Relaxed surfaces of Cu2ZnSnTeSe3 (Cm)

Miller indices refer to the conventional cell with roughly a = 8.3 Å, b = 8.3 Å, c = 7.2 Å, beta = 125.3°. A slab's termination, or an adsorbate's site, needn't be the most stable one. Unless it was free, the lattice is the bulk crystal's, which may come from another functional.

A (001) slab (6 Cu, 9 Se, 3 Sn, 3 Te and 3 Zn atoms), relaxed in r2SCAN+rVV10 with the first 8 atoms held:
24
Lattice="5.7702 0 0 -0.0456 5.77 0 0 0 30.0667" pbc="T T F"
Sn 4.244 1.514 12.921
Zn 1.446 4.29 12.958
Se 0.008 2.946 14.455
Se 2.779 5.739 14.455
Cu 1.332 1.382 15.714
Cu 4.353 4.427 15.714
Se 5.677 0.093 17.146
Te 2.901 2.846 17.077
Sn 0.953 4.779 6.935
Zn 4.984 0.78 7.956
Se 2.793 0.031 8.646
Se 5.715 2.977 8.646
Cu 1.456 1.583 9.919
Cu 4.153 4.302 9.919
Te 0.006 5.719 11.294
Se 2.779 2.967 11.37
Zn 4.342 1.417 18.695
Sn 1.328 4.407 18.768
Se 2.955 0.154 20.236
Se 5.594 2.814 20.236
Cu 1.438 1.539 21.582
Cu 4.197 4.32 21.582
Se 2.293 3.449 22.789
Te 0.453 5.276 22.903
